Relaxed structures from a DFT study of N at the asymmetric 31° grain boundary (-5 -3 4)/(-3 2 1) in θ-CuAl2

They can include metastable forms and reference structures, such as a clean host or a free molecule. Learned potentials proposed many of the starting structures, and made any amorphous part.

The guest in the perfect crystal (Al96Cu48N), relaxed in r2SCAN:
145
Lattice="12.9551 0 0 -0.4446 12.9475 0 -6.393 -6.3407 12.3674" pbc="T T T"
Al 3.421 2.203 0.248
Al 7.598 6.507 0.255
Al 11.622 10.832 0.271
Cu 8.563 0.079 0.391
Cu -0.226 4.37 0.389
Cu 4.018 8.627 0.417
Al 6.267 3.638 0.538
Al 10.404 7.924 0.546
Al 1.657 12.393 0.451
Al 6.279 0.99 1.046
Al 10.427 5.276 1.029
Al 1.657 9.44 0.995
Cu -0.202 0.183 1.155
Cu 3.96 4.513 1.172
Cu 8.119 8.831 1.173
Al 9.105 2.398 1.303
Al 0.317 6.692 1.299
Al 4.603 11.036 1.38
Al 11.768 2.47 1.792
Al 2.973 6.784 1.795
Al 7.211 11.12 1.818
Cu 3.947 0.327 1.929
Cu 8.13 4.666 1.943
Cu -0.644 9.001 1.921
Al 10.435 -0.399 2.076
Al 1.647 3.913 2.085
Al 5.836 8.214 2.108
Al 1.647 1.265 2.582
Al 5.819 5.565 2.58
Al 9.99 9.881 2.57
Cu 8.136 0.505 2.717
Cu -0.666 4.806 2.708
Cu 3.499 9.144 2.692
Al 4.487 2.67 2.853
Al 8.661 6.993 2.858
Al -0.127 11.314 2.864
Al 7.146 2.774 3.342
Al -1.629 7.09 3.335
Al 2.974 -1.54 3.359
Cu -0.657 0.641 3.48
Cu 3.514 4.955 3.49
Cu 7.693 9.267 3.498
Al 5.819 -0.111 3.629
Al 9.988 4.191 3.633
Al 1.201 8.503 3.638
Al 9.993 1.538 4.117
Al 1.203 5.852 4.11
Al 5.372 10.166 4.117
Cu 3.513 0.786 4.259
Cu 7.682 5.095 4.259
Cu -1.104 9.409 4.251
Al 8.669 -1.344 4.402
Al -0.127 2.967 4.397
Al 4.041 7.288 4.393
Al -1.632 -1.258 4.882
Al 2.531 3.059 4.888
Al 6.696 7.37 4.89
Cu 7.686 0.93 5.029
Cu -1.102 5.237 5.026
Cu 3.067 9.558 5.025
Al 1.206 0.171 5.164
Al 5.372 4.48 5.175
Al 9.549 8.794 5.174
Al 1.204 -2.497 5.648
Al 5.367 1.827 5.66
Al 9.545 6.14 5.66
Cu -1.105 1.07 5.801
Cu 3.063 5.383 5.803
Cu 7.238 9.708 5.799
Al 4.037 -1.059 5.946
Al 8.205 3.257 5.95
Al -0.572 7.567 5.94
Al 6.693 -0.963 6.425
Al -2.079 3.349 6.438
Al 2.085 7.66 6.428
Cu -1.105 -3.095 6.568
Cu 3.057 1.218 6.579
Cu 7.234 5.533 6.575
Al -3.414 0.46 6.716
Al 0.757 4.768 6.715
Al 4.923 9.08 6.709
Al -3.414 -2.189 7.2
Al 0.754 2.112 7.211
Al 4.931 6.428 7.213
Cu 3.058 -2.958 7.342
Cu 7.227 1.358 7.346
Cu -1.549 5.676 7.347
Al -0.574 -0.768 7.482
Al 3.592 3.543 7.497
Al 7.76 7.861 7.482
Al 2.081 -0.684 7.973
Al 6.249 3.631 7.962
Al -2.524 7.95 7.97
Cu 7.224 -2.801 8.101
Cu -1.551 1.503 8.122
Cu 2.617 5.821 8.116
Al -3.855 5.054 8.242
Al 0.757 -3.574 8.254
Al 4.93 0.749 8.265
Al 4.918 -1.911 8.743
Al -3.86 2.398 8.739
Al 0.3 6.716 8.753
Cu -1.543 -2.66 8.881
Cu 2.615 1.637 8.897
Cu 6.809 5.953 8.909
Al 7.764 -0.486 9.026
Al -1.005 3.826 9.019
Al 3.148 8.146 9.024
Al 6.241 -4.693 9.495
Al -2.526 -0.395 9.524
Al 1.645 3.918 9.522
Cu 2.613 -2.526 9.659
Cu 6.804 1.8 9.678
Cu -2.022 6.095 9.674
Al -3.857 -3.222 9.777
Al 0.299 1.034 9.812
Al 4.468 5.348 9.801
Al -4.298 7.126 10.225
Al 0.316 -1.624 10.297
Al 4.466 2.687 10.299
Cu 6.781 -2.391 10.428
Cu -2.021 1.943 10.446
Cu 2.163 6.252 10.432
Al -0.998 -4.498 10.557
Al 3.14 -0.208 10.575
Al -5.788 4.117 10.601
Al 1.651 -4.423 11.067
Al 5.796 -0.143 11.052
Al -2.84 4.216 11.147
Cu -1.983 -2.25 11.209
Cu 2.163 2.063 11.214
Cu 6.274 6.452 11.184
Al 4.474 -2.99 11.342
Al -4.294 1.176 11.325
Al -0.127 5.631 11.358
Al 4.453 -5.635 11.849
Al -4.303 -1.41 11.862
Al -0.13 2.974 11.857
Cu 2.175 -2.102 11.985
Cu 6.273 2.141 11.983
N -4.526 4.373 11.983
Cu -2.371 6.6 11.985
Al -5.63 -4.229 12.115
Al -1.446 0.054 12.12
Al 2.641 4.396 12.111
